Relaxed structures: amorphous SiO2/HfO2 with an oxide layer of 50% B and 50% Na

Each slab has the added oxide between SiO2 below and HfO2 above. Learned potentials melted, quenched and relaxed it. DFT then relaxed only its middle, for up to 12 steps.

A slab (B4Hf24Na4O104Si24), relaxed in r2SCAN:
160
Lattice="10.5 0 0 0 10.5 0 0 0 28" pbc="T T F"
O 3.771 7.743 5.22
O 9.585 5.311 5.323
O 9.465 2.635 5.446
O 9.933 0.17 5.498
O 1.26 6.575 5.497
O 5.697 9.625 5.5
O 1.648 9.165 5.598
O 7.476 1.032 5.861
Si 2.315 7.725 5.916
O 9.752 8.157 5.876
O 6.062 6.858 5.991
Si 5.131 8.196 6.007
Si 10.224 6.617 6.061
Si 9.016 1.282 6.214
O 4.958 1.707 6.197
Si 0.182 9.459 6.214
Si 6.038 0.501 6.323
Si 9.757 3.975 6.252
O 5.662 4.224 6.565
O 0.708 3.971 6.969
Si 4.71 3.021 7.135
O 3.136 3.356 7.163
Si 5.891 5.716 7.165
O 8.655 4.036 7.44
O 2.402 7.455 7.526
O 9.818 6.382 7.633
O 4.741 8.423 7.578
O 9.345 1.273 7.835
O 0.458 9.829 7.79
O 6.136 0.165 7.883
Si 1.774 3.389 8.034
O 4.539 5.926 8.057
O 7.151 5.95 8.154
Si 8.667 5.42 8.274
Si 3.788 7.325 8.333
O 1.317 1.88 8.465
Si 0.189 0.711 8.623
O 5.104 2.772 8.679
O 1.97 4.163 9.448
Si 6.254 10.381 9.503
O 8.784 5.174 9.861
O 3.471 7.541 9.893
O 4.864 9.663 10
O 7.648 9.71 10.023
O 0.058 0.594 10.183
Si 5.168 2.456 10.253
O 6.181 1.239 10.363
O 3.584 2.347 10.702
Si 3.671 8.905 10.76
Si 2.633 3.662 10.852
O 8.374 7.475 10.892
O 2.199 9.592 10.882
O 6.315 5.956 11.004
Si 7.964 5.951 11.04
O 5.798 3.538 11.262
O 3.616 4.91 11.315
Si 8.428 9.014 11.325
Si 0.762 10.216 11.347
O 10.059 9.178 11.586
Si 5.246 4.977 11.746
O 1.478 3.35 11.958
O 4.135 8.372 12.238
O 8.562 5.31 12.39
O 1.073 0.761 12.539
Na 2.479 6.492 12.571
O 7.738 9.374 12.72
Si 0.616 2.286 12.879
O 9.515 2.43 12.867
O 4.997 10.456 12.907
B 4.869 9.124 13.152
O 5.197 5.293 13.304
O 6.246 1.869 13.652
B 5.39 0.824 13.921
Si 8.456 5.554 13.986
O 1.554 7.553 14.123
O 7.372 6.738 14.241
O 5.455 8.492 14.207
Hf 8.088 2.215 14.311
O 1.203 2.53 14.436
Na 4.106 3.336 14.684
O 8.071 4.137 14.659
O 9.87 5.993 14.695
Hf 7.725 8.805 14.7
Hf 5.15 6.551 14.935
O 9.661 8.558 14.928
Si 0.275 7.376 14.985
O 4.868 0.65 15.145
O 9.772 1.375 15.226
O 3.447 5.466 15.211
O 7.58 0.251 15.459
B 0.466 2.007 15.462
O 6.136 5.553 16.272
O 0.801 7.111 16.616
O 4.082 7.541 16.632
O 7.391 8.069 16.563
O 7.626 2.398 16.728
Na 2.788 0.656 16.842
O 0.801 1.979 16.782
O 4.397 2.483 16.779
Hf 5.888 1.04 16.899
Na 8.685 5.999 16.908
Hf 2.674 6.082 16.892
Hf 9.049 0.712 17.127
B 5.781 5.335 17.552
O 9.854 9.562 17.689
O 2.114 4.358 17.815
O 4.778 10.228 17.797
O 4.46 5.215 17.942
O 7.418 0.001 18.061
O 9.552 4.302 18.111
O 2.204 9.498 18.203
O 6.775 5.018 18.418
Hf 0.695 8.277 18.424
Hf 7.672 8.527 18.427
Hf 4.042 8.556 18.409
Hf 0.651 3.178 18.457
Hf 3.968 3.28 18.475
Hf 7.801 3.365 18.506
O 9.407 1.845 18.867
O 5.888 2.268 18.864
O 2.419 7.051 18.872
O 9.318 7.34 18.947
O 5.905 7.665 18.95
O 2.409 2.078 18.992
O 0.649 3.222 20.588
O 4.154 3.221 20.581
O 7.653 3.222 20.584
O 0.654 8.472 20.598
O 4.156 8.473 20.598
O 7.657 8.476 20.599
O 0.653 0.695 20.785
O 4.153 0.693 20.784
O 7.653 0.694 20.792
O 0.655 5.947 20.785
O 4.155 5.947 20.781
O 7.654 5.949 20.786
Hf 2.403 1.811 21.068
Hf 5.903 1.809 21.07
Hf 9.402 1.812 21.074
Hf 2.405 7.064 21.079
Hf 5.904 7.064 21.078
Hf 9.405 7.065 21.08
Hf 0.653 4.475 22.172
Hf 4.153 4.474 22.166
Hf 7.652 4.473 22.17
Hf 0.653 9.729 22.18
Hf 4.153 9.728 22.181
Hf 7.653 9.726 22.184
O 2.404 3.182 22.537
O 5.902 3.18 22.539
O 9.4 3.182 22.545
O 2.403 0.378 22.602
O 5.9 0.375 22.606
O 9.404 0.377 22.606
O 2.405 5.622 22.599
O 5.901 5.621 22.599
O 9.403 5.622 22.6
O 2.403 8.434 22.552
O 5.905 8.432 22.554
O 9.406 8.434 22.555

A slab (B4Hf24Na4O104Si24), relaxed in r2SCAN:
160
Lattice="10.5 0 0 0 10.5 0 0 0 28" pbc="T T F"
O 0.125 0.099 5.044
O 0.422 7.996 5.101
O 8.546 9.056 5.347
O 2.744 9.601 5.25
O 8.246 1.367 5.468
Si 1.164 9.407 5.509
O 8.871 6.288 5.611
O 7.656 3.997 5.652
Si 9.131 0.048 5.75
Si 9.46 7.758 5.831
O 4.395 0.877 6.2
O 6.388 6.367 6.188
O 4.925 8.612 6.265
Si 7.702 5.45 6.387
Si 3.871 9.848 6.435
Si 7.792 2.586 6.458
O 3.899 6.18 6.908
Si 5.206 7.167 6.948
O 3.931 3.467 7.012
O 6.352 2.299 7.111
O 1.158 9.436 7.121
Si 4.771 2.083 7.243
O 9.299 10.493 7.38
O 9.624 7.905 7.467
O 8.867 2.793 7.669
Si 3.706 4.853 7.843
Si 10.282 9.322 7.927
O 7.91 5.144 7.992
O 3.472 9.816 8.023
O 2.251 5.004 8.542
O 5.641 7.363 8.513
O 4.45 1.598 8.757
Si 8.786 3.986 8.78
O 10.317 4.317 9.012
O 4.864 4.951 9.072
Si 3.786 0.198 9.335
O 0.521 6.775 9.391
Si 1 5.256 9.518
O 0.106 9.307 9.508
Si 5.233 6.44 9.758
O 7.981 3.587 10.112
O 2.447 0.442 10.182
O 3.801 6.85 10.415
Si 0.155 7.959 10.426
O 4.882 10.056 10.375
Na 5.749 2.993 10.562
O 6.49 6.633 10.739
O 9.124 7.907 10.99
O 1.264 4.951 11.08
O 1.999 2.591 11.507
Si 7.888 6.991 11.543
O 1.422 7.823 11.495
O 8.62 5.569 11.592
Si 2.191 0.996 11.728
Si 8.408 3.955 11.73
Si 2.975 7.276 11.743
O 9.856 3.211 11.787
Si 0.893 3.662 12.019
Si 4.588 9.948 11.991
O 3.689 8.633 12.283
O 3.738 0.78 12.395
O 7.052 3.458 12.444
O 1.088 0.335 12.604
O 3.064 6.148 12.886
O 7.373 7.713 12.897
O 5.926 9.879 12.879
B 3.881 5.203 13.524
O 5.223 5.277 13.502
O 1.081 3.883 13.591
Na 1.756 9.015 13.572
O 8.763 4.574 13.866
Si 6.586 8.738 13.879
O 3.361 4.118 14.199
O 9.857 6.735 14.239
B 2.14 3.497 14.391
Hf 6.755 4.267 14.361
B 8.85 5.823 14.401
Na 0.204 0.891 14.635
O 5.387 8.026 14.709
O 7.542 9.496 14.946
Na 4.557 1.117 14.96
O 7.676 6.1 15.122
O 3.415 9.345 15.134
O 2.031 2.462 15.248
O 6.815 2.478 15.165
O 0.622 8.951 15.449
Si 0.182 7.394 15.509
B 4.327 8.403 15.503
O 1.563 6.559 15.653
Si 7.234 9.799 16.559
O 5.86 0.148 16.707
O 6.251 4.507 16.706
O 9.603 7.115 16.749
O 4.119 7.842 16.76
Hf 2.292 9.564 16.9
O 8.335 0.518 17.006
O 3.406 0.859 17.002
O 8.683 4.22 17.044
Hf 7.372 2.642 17.071
O 0.976 4.225 17.066
O 3.46 4.253 17.093
O 0.878 0.508 17.208
Hf 7.592 6.117 17.203
O 7.066 8.262 17.197
Hf 2.159 2.493 17.373
Hf 2.156 5.874 17.438
O 1.477 8.025 17.908
O 5.911 2.513 18.385
Hf 4.822 0.688 18.505
Hf 9.843 0.79 18.504
Hf 10.092 4.186 18.532
Hf 4.877 4.39 18.45
O 6.07 6.156 18.569
Hf 5.137 8.002 18.609
Hf 10.197 7.612 18.652
O 0.655 2.439 18.783
O 3.461 9.511 18.828
O 8.639 2.439 18.897
O 0.769 5.849 18.923
O 3.462 2.509 19.008
O 3.567 6.051 18.969
O 8.731 6.052 18.958
O 9.29 9.425 18.981
O 6.013 9.655 19.104
O 4.642 0.748 20.642
O 4.642 4.255 20.647
O 4.641 7.748 20.644
O 9.894 0.75 20.654
O 9.893 4.252 20.655
O 9.894 7.747 20.654
O 2.115 0.748 20.84
O 7.366 0.749 20.844
O 2.112 4.252 20.834
O 7.367 4.25 20.844
O 2.111 7.746 20.84
O 7.366 7.75 20.847
Hf 3.231 2.501 21.122
Hf 8.484 2.499 21.135
Hf 3.232 6 21.127
Hf 8.484 6.001 21.138
Hf 3.23 9.498 21.124
Hf 8.482 9.5 21.136
Hf 0.649 0.748 22.235
Hf 5.892 0.748 22.229
Hf 0.65 4.249 22.236
Hf 5.896 4.25 22.232
Hf 0.647 7.747 22.238
Hf 5.891 7.749 22.233
O 4.599 2.501 22.596
O 9.854 2.499 22.609
O 4.598 6.008 22.605
O 9.851 6.005 22.615
O 4.599 9.501 22.597
O 9.855 9.501 22.608
O 1.796 2.502 22.651
O 7.04 2.499 22.656
O 1.796 5.995 22.658
O 7.039 5.998 22.66
O 1.797 9.496 22.657
O 7.04 9.5 22.66

A slab (B4Hf24Na4O104Si24), relaxed in r2SCAN:
160
Lattice="10.5 0 0 0 10.5 0 0 0 28" pbc="T T F"
O 7.008 1.477 5.173
O 7.602 4.289 5.206
O 7.91 9.407 5.258
O 3.692 1.853 5.373
O 8.846 6.849 5.431
O 3.615 4.779 5.473
O 2.352 7.379 5.549
O 5.194 10.15 5.577
O 0.074 8.82 5.781
Si 6.789 10.482 5.817
Si 7.038 2.917 5.943
O 2.514 9.981 5.875
Si 9.007 8.393 5.984
Si 3.836 0.393 6.127
Si 3.943 3.288 6.128
Si 7.943 5.652 6.078
Si 2.973 6.073 6.296
Si 1.629 8.667 6.269
O 6.534 6.389 6.39
O 5.534 3.272 6.483
O 1.665 5.462 7.047
O 8.116 2.613 7.109
O 4.109 6.675 7.302
O 2.869 3.189 7.357
O 8.678 5.124 7.442
O 6.96 10.434 7.438
O 8.649 8.45 7.582
O 3.984 0.674 7.732
O 0.127 3.354 7.661
Si 5.672 6.67 7.722
Si 1.584 4.051 7.825
O 1.655 8.47 7.896
Si 9.042 3.619 7.957
O 6.181 8.06 8.417
Si 7.398 9.168 8.358
O 5.913 5.393 8.69
Si 3.783 0.786 9.319
O 1.56 4.464 9.397
Si 1.781 9.025 9.395
O 2.349 0.029 9.515
O 8.766 3.276 9.496
O 3.402 2.291 9.732
O 7.77 9.596 9.809
O 0.375 9.173 10.2
O 4.915 0.272 10.342
Si 5.967 5.274 10.33
O 2.743 8.081 10.266
O 9.109 1.008 10.71
O 6.609 2.126 10.684
Si 8.198 2.387 10.741
O 4.744 4.286 10.691
Na 0.932 1.498 10.799
Si 1.335 4.713 10.977
O 7.476 5.109 10.967
O 5.41 6.61 10.985
Si 3.717 3.134 11.081
Si 8.221 10.192 11.201
O 10.279 4.971 11.351
O 2.272 5.888 11.487
O 2.162 3.424 11.611
Si 5.62 1.05 11.667
Si 2.525 7.428 11.738
O 6.283 8.834 11.803
Si 0.203 9.156 11.824
Si 8.75 4.772 12
O 9.1 9.083 12.01
O 4.483 2.215 12.137
O 8.653 3.148 12.103
O 7.217 0.448 12.244
Si 5.449 7.566 12.25
O 1.138 7.984 12.415
O 0.692 0.024 12.562
O 3.827 7.702 12.643
O 5.069 0.182 13.049
O 8.633 5.488 13.419
O 6.134 7.391 13.733
Hf 6.59 9.451 13.787
B 1.065 10.422 13.936
O 2.332 10.197 14.244
O 2.841 4.861 14.285
B 2.744 3.643 14.495
Hf 4 0.765 14.7
O 2.54 2.387 14.67
O 8.289 9.924 14.675
Na 4.113 6.627 14.777
O 0.106 0.007 14.912
O 5.255 2.211 15.164
O 5.319 9.684 15.313
B 9.284 0 15.371
Hf 8.064 5.784 15.363
O 6.198 5.413 15.721
O 8.786 4.354 16.5
O 8.809 7.227 16.505
O 9.158 0.466 16.642
Na 10.461 2.596 16.713
O 3.863 0.616 16.844
Na 0.074 8.763 16.851
O 3.934 4.136 17.019
O 3.93 7.463 16.963
Hf 5.187 2.394 17.088
O 6.347 7.658 17.151
Hf 5.424 9.427 17.367
O 6.454 0.845 17.515
Hf 5.378 5.812 17.488
O 6.406 3.705 17.899
O 0.852 4.595 17.994
O 0.988 6.936 17.953
O 1.638 2.17 18.131
O 1.738 9.459 18.064
B 0.317 5.808 18.225
Hf 8.21 4.164 18.43
Hf 8.011 7.643 18.387
Hf 8.224 0.428 18.46
Hf 2.684 0.589 18.511
Hf 2.679 3.885 18.515
Hf 2.736 7.75 18.478
O 6.997 5.893 18.763
O 6.918 9.341 18.759
O 9.018 2.327 18.89
O 9.562 5.872 18.892
O 9.372 9.267 18.921
O 4.081 2.293 18.977
O 3.826 5.815 19.001
O 4.137 9.361 18.976
O 2.888 0.584 20.624
O 8.137 0.567 20.623
O 2.888 4.078 20.617
O 8.137 4.068 20.618
O 2.887 7.586 20.621
O 8.137 7.57 20.621
O 0.167 0.577 20.819
O 5.417 0.575 20.817
O 0.167 4.075 20.819
O 5.417 4.075 20.813
O 0.165 7.58 20.821
O 5.417 7.578 20.815
Hf 4.301 2.326 21.102
Hf 9.553 2.324 21.105
Hf 4.305 5.827 21.099
Hf 9.555 5.824 21.104
Hf 4.3 9.327 21.106
Hf 9.551 9.327 21.108
Hf 1.637 0.58 22.211
Hf 6.886 0.57 22.208
Hf 1.642 4.077 22.205
Hf 6.89 4.07 22.203
Hf 1.639 7.58 22.207
Hf 6.888 7.571 22.206
O 0.492 2.329 22.635
O 2.935 2.333 22.579
O 5.741 2.323 22.63
O 8.182 2.319 22.576
O 0.497 5.829 22.63
O 2.938 5.83 22.571
O 5.744 5.824 22.627
O 8.187 5.814 22.576
O 0.49 9.332 22.637
O 2.933 9.331 22.581
O 5.74 9.323 22.634
O 8.182 9.315 22.582

A slab (B4Hf24Na4O104Si24), relaxed in r2SCAN:
160
Lattice="10.5 0 0 0 10.5 0 0 0 29" pbc="T T F"
O 9.705 2.914 5.549
O 0.666 5.363 5.467
O 2.442 7.147 5.836
O 4.953 0.424 5.907
O 10.183 0.298 5.976
O 7.594 1.298 5.987
O 0.193 8.203 6.073
O 2.316 9.972 6.073
Si 9.18 1.547 6.325
Si 10.303 4.247 6.282
O 4.221 5.457 6.315
Si 0.956 6.766 6.29
O 5.508 2.968 6.442
O 4.506 8.368 6.535
Si 0.749 9.684 6.539
Si 6.073 1.426 6.589
O 6.653 5.391 6.58
Si 3.874 9.891 6.61
O 9.153 5.271 6.741
Si 3.725 6.947 6.772
Si 5.353 4.503 6.96
O 0.578 3.699 7.604
Si 7.882 5.614 7.586
O 9.308 1.839 7.924
O 0.909 6.389 7.889
O 6.154 0.969 8.155
O 7.91 7.113 8.236
O 0.769 9.697 8.172
O 3.804 10.355 8.174
O 3.369 6.848 8.369
O 5.13 4.514 8.581
Si 10.492 2.656 8.699
O 7.689 4.542 8.807
Si 4.909 0.551 9.124
O 1.204 1.643 9.077
Si 2.011 6.292 9.075
Si 1.013 0.082 9.477
Si 6.318 4.766 9.659
O 4.384 1.932 9.801
O 2.227 4.822 9.811
Si 7.748 7.199 9.909
O 9.885 3.297 10.039
O 6.389 6.287 10.209
O 1.544 7.245 10.296
O 5.259 10.07 10.349
O 10.169 0.024 10.395
O 9.065 6.358 10.421
O 2.215 10.063 10.434
O 7.699 8.516 10.832
O 6.144 3.717 10.861
Si 4.953 2.658 11.133
Si 2.415 4.373 11.38
Si 10.039 3.323 11.641
O 3.688 3.458 11.741
O 1.122 3.556 11.943
Si 1.6 7.019 11.902
Si 5.248 10.435 11.937
Si 10.026 0.321 11.967
Si 9.213 6.133 12.014
Si 2.305 9.872 12.041
O 5.609 1.527 12.095
O 2.567 5.754 12.228
O 9.594 1.881 12.285
O 9.154 4.516 12.286
O 0.142 6.707 12.493
O 2.21 8.349 12.549
Si 7.718 8.66 12.636
O 8.936 9.861 12.608
O 3.727 10.405 12.56
O 1.028 0.2 12.667
O 6.226 9.429 12.666
O 8.025 6.944 12.758
Na 8.512 1.121 14.354
O 7.73 8.684 14.359
Na 7.196 5.862 14.572
Na 1.611 1.613 14.788
O 9.612 5.045 15.309
O 6.763 1.958 15.388
O 0.408 8.01 15.358
O 5.626 4.112 15.613
O 10.058 2.629 15.725
B 6.623 3.181 15.921
B 9.798 3.925 16.084
O 0.888 10.297 16.095
Hf 7.525 8.769 16.239
B 0.925 8.926 16.242
O 8.598 0.088 16.545
O 6.623 6.976 16.516
Hf 10.432 6.473 16.615
Na 3.224 6.775 16.631
O 1.549 5.354 16.808
B 4.99 4.014 16.874
O 7.337 3.431 17.085
O 6.065 9.925 17.064
Hf 10.344 1.111 17.323
Hf 7.115 1.211 17.35
O 4.837 2.757 17.413
O 9.768 4.309 17.427
O 8.963 7.883 17.376
O 1.462 8.287 17.376
O 4.658 5.115 17.581
O 1.34 2.505 17.966
O 4.545 7.953 17.999
Hf 5.878 6.552 18.228
O 8.754 1.834 18.426
Hf 1.329 4.594 18.67
O 10.491 6.339 18.78
O 0.582 0.243 18.91
Hf 8.47 3.793 18.994
O 7.697 5.782 18.982
Hf 5.005 9.58 19.007
O 6.172 0.869 19.134
O 3.668 0.782 19.173
O 2.516 6.06 19.27
Hf 4.921 2.46 19.435
Hf 8.745 7.488 19.377
Hf 1.63 7.791 19.377
O 6.763 8.399 19.521
Hf 1.878 1.479 19.617
O 3.064 3.338 19.847
O 6.616 3.509 19.859
O 10.285 3.779 19.914
O 3.211 8.917 19.949
O 10.278 8.594 19.976
O 1.491 7.473 21.538
O 4.985 7.471 21.549
O 8.484 7.473 21.542
O 1.482 2.222 21.556
O 4.985 2.22 21.552
O 8.484 2.224 21.551
O 1.491 4.747 21.741
O 4.988 4.747 21.742
O 8.488 4.751 21.739
O 1.489 10.002 21.735
O 4.99 9.998 21.748
O 8.487 10.001 21.742
Hf 3.239 3.632 22.035
Hf 6.738 3.634 22.031
Hf 10.237 3.635 22.036
Hf 3.237 8.884 22.027
Hf 6.739 8.885 22.032
Hf 10.238 8.888 22.021
Hf 1.487 0.967 23.136
Hf 4.989 0.97 23.137
Hf 8.488 0.972 23.135
Hf 1.491 6.224 23.125
Hf 4.989 6.218 23.132
Hf 8.489 6.223 23.127
O 3.237 2.264 23.511
O 6.736 2.264 23.506
O 10.231 2.268 23.513
O 3.232 7.516 23.502
O 6.741 7.513 23.505
O 10.239 7.519 23.492
O 3.24 5.074 23.557
O 6.739 5.072 23.555
O 10.24 5.079 23.555
O 3.234 10.322 23.556
O 6.741 10.322 23.563
O 10.24 10.324 23.553

A slab (B4Hf24Na4O104Si24), relaxed in r2SCAN:
160
Lattice="10.5 0 0 0 10.5 0 0 0 29" pbc="T T F"
O 9.567 7.525 5.386
O 6.724 8.22 5.364
O 1.742 6.793 5.842
O 4.538 7.1 5.886
Si 8.147 7.855 6.154
Si 5.357 8.448 6.303
Si 0.199 6.823 6.364
O 7.968 3.675 6.534
O 10.166 5.298 6.614
Si 3.17 6.574 6.614
O 4.016 9.436 6.645
O 6.979 1.038 6.827
O 5.403 3.307 6.814
O 3.407 5.007 6.865
O 8.493 9.266 6.936
O 7.877 6.436 6.998
Si 6.842 2.643 7.162
Si 8.683 5.002 7.22
Si 7.304 10.127 7.647
O 6.141 8.973 7.66
Si 4.506 4.257 7.781
O 0.11 7.643 7.766
O 3.148 7.397 8.018
Si 3.329 9.028 8.093
O 1.824 9.548 8.343
O 5.345 5.358 8.694
O 6.963 2.756 8.772
O 3.683 3.305 8.792
O 8.854 4.557 8.793
Si 0.592 8.653 8.93
O 7.638 0.006 9.174
O 9.391 1.949 9.42
O 4.172 9.455 9.409
O 10.077 9.801 9.413
Si 8.364 3.185 9.499
Si 9.03 0.412 9.971
Si 5.044 6.076 10.116
O 6.389 6.966 10.23
O 0.929 7.723 10.234
O 9.012 6.725 10.332
Si 3.854 3.395 10.473
O 3.92 7.151 10.579
Si 4.061 8.744 10.877
O 2.332 3.411 11.007
O 8.069 3.526 11.026
O 4.643 4.747 10.955
O 0.494 5.208 11.044
Si 10.463 6.719 11.047
Si 7.657 6.941 11.176
O 4.574 2.286 11.445
O 9.076 0.477 11.528
O 5.374 9.03 11.795
O 2.814 9.233 11.841
Si 1.483 4.36 11.986
O 7.97 8.261 12.062
O 7.344 5.757 12.245
Na 0.591 0.884 12.4
Si 7.719 4.203 12.42
O 10.245 7.138 12.631
O 2.405 5.388 12.802
O 6.043 0.803 12.935
Si 5.322 2.277 12.917
O 0.707 3.326 12.97
O 6.485 3.398 13.039
Si 5.582 9.783 13.215
Si 9.013 7.993 13.276
O 9.023 4.19 13.367
Na 8.187 0.615 13.458
Si 2.807 9.035 13.484
B 9.957 3.207 13.556
O 2.754 7.477 13.851
O 9.64 9.352 13.879
B 2.523 6.106 13.956
O 4.173 9.727 14.001
O 1.568 9.868 14.122
O 9.707 2.066 14.213
O 6.724 9.221 14.203
O 4.512 2.397 14.297
O 8.173 7.368 14.534
B 7.215 8.238 15.069
Si 0.261 9.55 15.059
O 2.465 5.568 15.18
O 10.179 0.253 15.969
O 7.246 2.081 16.007
Hf 5.144 1.957 16.215
Hf 9.164 2.063 16.246
O 10.067 3.878 16.156
O 0.351 8.361 16.154
Na 2.031 3.411 16.297
O 6.849 8.145 16.334
O 3.064 8.755 16.447
Na 6.606 5.741 16.547
O 3.275 1.43 16.731
Hf 2.616 6.925 16.754
B 10.017 4.96 16.98
O 5.432 0.173 17.176
O 4.448 6.27 17.272
O 0.757 5.529 17.373
O 5.022 3.422 17.525
O 8.821 5.44 17.474
O 8.287 10.274 17.749
Hf 3.437 10.207 17.757
Hf 10.124 9.45 17.851
O 1.364 10.383 17.97
Hf 6.495 9.219 18.119
O 9.715 1.991 18.203
O 1.697 3.225 18.808
O 2.458 6.934 18.756
O 4.589 8.726 18.786
O 6.721 7.33 18.898
O 9.581 7.86 18.866
Hf 4.668 6.738 19.194
Hf 1.476 5.165 19.258
Hf 8.477 6.349 19.26
Hf 8.263 1.132 19.394
Hf 1.273 1.37 19.353
O 6.873 2.492 19.438
Hf 5.215 3.437 19.468
O 3.068 0.514 19.689
O 10.116 0.074 19.847
O 6.303 5.081 19.753
O 6.835 10.242 19.847
O 3.507 4.928 19.856
O 10.082 5.157 19.896
O 1.399 1.247 21.483
O 4.911 1.248 21.48
O 8.404 1.254 21.48
O 1.408 6.496 21.475
O 4.903 6.499 21.477
O 8.403 6.502 21.474
O 1.405 3.967 21.671
O 4.904 3.969 21.667
O 8.404 3.974 21.675
O 1.402 9.219 21.672
O 4.904 9.221 21.677
O 8.403 9.224 21.671
Hf 3.154 5.085 21.958
Hf 6.653 5.088 21.957
Hf 10.155 5.086 21.958
Hf 3.153 10.333 21.963
Hf 6.654 10.339 21.965
Hf 10.153 10.339 21.964
Hf 1.403 2.5 23.066
Hf 4.905 2.502 23.062
Hf 8.404 2.501 23.066
Hf 1.402 7.747 23.061
Hf 4.903 7.748 23.064
Hf 8.402 7.752 23.059
O 3.156 1.205 23.432
O 6.658 1.207 23.44
O 10.151 1.206 23.441
O 3.154 6.453 23.433
O 6.653 6.456 23.432
O 10.156 6.455 23.429
O 3.155 3.647 23.488
O 6.651 3.65 23.487
O 10.155 3.649 23.489
O 3.15 8.895 23.491
O 6.654 8.897 23.49
O 10.152 8.896 23.488

A slab (B4Hf24Na4O104Si24), relaxed in r2SCAN:
160
Lattice="10.5 0 0 0 10.5 0 0 0 28" pbc="T T F"
O 8.241 4.316 5.099
O 5.349 4.508 5.232
O 0.232 5.026 5.218
O 10.277 2.437 5.621
O 2.716 5.594 5.632
O 0.695 7.567 5.689
Si 9.689 3.949 5.805
Si 6.854 4.629 5.914
O 0.072 10.287 5.867
Si 1.188 6.043 6.036
O 2.595 9.152 6.048
O 8.18 1.117 6.061
Si 3.985 4.705 6.157
O 5.634 1.477 6.281
Si 9.772 1.103 6.419
O 3.477 3.138 6.396
O 6.851 6.189 6.424
Si 0.996 9.025 6.355
O 5.046 8.304 6.86
Si 7.044 1.832 6.976
Si 4.295 1.884 7.093
O 6.988 3.467 7.065
Si 3.743 9.258 7.197
O 3.729 0.395 7.41
O 9.613 4.097 7.432
O 4.532 5.652 7.408
Si 5.669 6.847 7.363
O 0.929 5.877 7.647
O 0.747 9.041 7.966
O 9.845 1.242 8.07
O 7.288 1.22 8.472
O 4.702 2.615 8.477
Si 10.188 5.199 8.47
O 3.22 8.6 8.59
O 8.946 6.193 8.755
O 6.398 7.083 8.788
O 6.538 4.6 9.237
Si 8.719 1.342 9.27
Si 1.754 8.857 9.277
Si 7.419 5.971 9.46
Si 5.464 3.45 9.648
O 0.411 4.457 9.671
Na 2.662 5.563 9.653
O 9.033 2.733 10.087
O 0.972 1.92 10.199
O 1.408 7.558 10.155
O 1.9 10.104 10.283
O 8.663 0.204 10.423
O 6.231 2.38 10.564
Si 0.032 3.166 10.6
O 4.294 4.096 10.63
Si 1.964 1 11.086
O 3.404 1.734 11.094
O 7.597 6.065 11.05
O 1.592 5.596 11.703
Si 1.617 7.219 11.809
Si 3.78 3.112 11.893
Si 8.455 0.267 12.049
O 0.374 3.554 12.091
Si 6.492 2.46 12.159
O 2.943 7.733 12.442
O 7.067 0.99 12.507
O 7.439 3.724 12.451
Si 7.763 5.316 12.494
O 0.22 7.728 12.487
B 1.358 4.516 12.595
O 8.566 9.26 12.613
O 1.63 0.93 12.664
O 9.588 1.198 12.71
O 2.662 3.777 12.813
O 5.049 2.742 12.854
O 9.312 5.453 12.898
Si 9.824 8.62 13.468
Na 4.663 8.656 13.5
O 6.861 6.07 13.589
Si 0.356 0.837 13.671
O 0.885 4.944 13.938
B 10.031 5.181 14.043
O 0.238 9.791 14.057
O 9.287 7.91 14.795
Na 2.364 7.078 14.88
O 3.14 9.184 14.932
O 0.396 1.659 15.04
Na 2.148 3.248 15.037
O 9.387 5.229 15.238
Hf 7.652 6.781 15.272
O 6.479 8.456 15.423
B 2.697 9.812 15.957
B 6.334 9.115 16.59
O 1.439 9.649 16.625
O 6.49 6.007 16.691
O 6.268 10.499 16.738
O 3.455 0.201 16.789
O 0.885 3.46 16.897
O 3.563 6.314 16.859
O 0.863 6.78 16.876
Hf 10.189 1.709 17.017
O 3.6 3.208 16.989
O 6.087 3.178 16.998
O 8.884 3.248 17.046
O 9.204 10.318 17.008
O 8.829 6.894 17.095
Hf 10.157 5.067 17.268
Hf 10.234 8.482 17.283
Hf 4.944 1.532 17.413
Hf 4.876 4.895 17.388
O 6.554 8.524 17.85
O 1.139 1.42 18.391
Hf 2.349 6.769 18.418
Hf 7.488 3.249 18.52
Hf 2.199 3.284 18.491
Hf 7.415 6.687 18.535
Hf 2.352 10.14 18.538
Hf 7.718 10.352 18.482
O 1.114 5.066 18.75
O 6.388 1.453 18.829
O 1.003 8.528 18.805
O 8.912 1.535 18.923
O 6.275 4.991 18.922
O 8.837 5.055 18.9
O 3.556 8.517 18.935
O 3.654 1.486 18.995
O 3.617 4.953 19.006
O 8.824 8.57 18.976
O 2.466 3.269 20.626
O 7.715 3.262 20.626
O 2.464 6.764 20.626
O 7.714 6.766 20.626
O 2.463 10.262 20.625
O 7.714 10.265 20.627
O 4.993 3.264 20.824
O 10.245 3.264 20.822
O 4.993 6.765 20.821
O 10.243 6.76 20.823
O 4.994 10.265 20.823
O 10.241 10.262 20.822
Hf 3.882 1.513 21.107
Hf 9.13 1.514 21.108
Hf 3.879 5.015 21.109
Hf 9.13 5.011 21.109
Hf 3.879 8.515 21.108
Hf 9.129 8.511 21.108
Hf 1.217 3.263 22.212
Hf 6.467 3.263 22.213
Hf 1.217 6.761 22.212
Hf 6.465 6.764 22.211
Hf 1.216 10.262 22.209
Hf 6.468 10.264 22.213
O 0.072 1.513 22.635
O 2.514 1.515 22.577
O 5.322 1.513 22.638
O 7.764 1.517 22.584
O 0.07 5.012 22.639
O 2.513 5.017 22.584
O 5.32 5.015 22.636
O 7.761 5.014 22.581
O 0.073 8.512 22.632
O 2.514 8.513 22.583
O 5.322 8.516 22.635
O 7.765 8.514 22.584
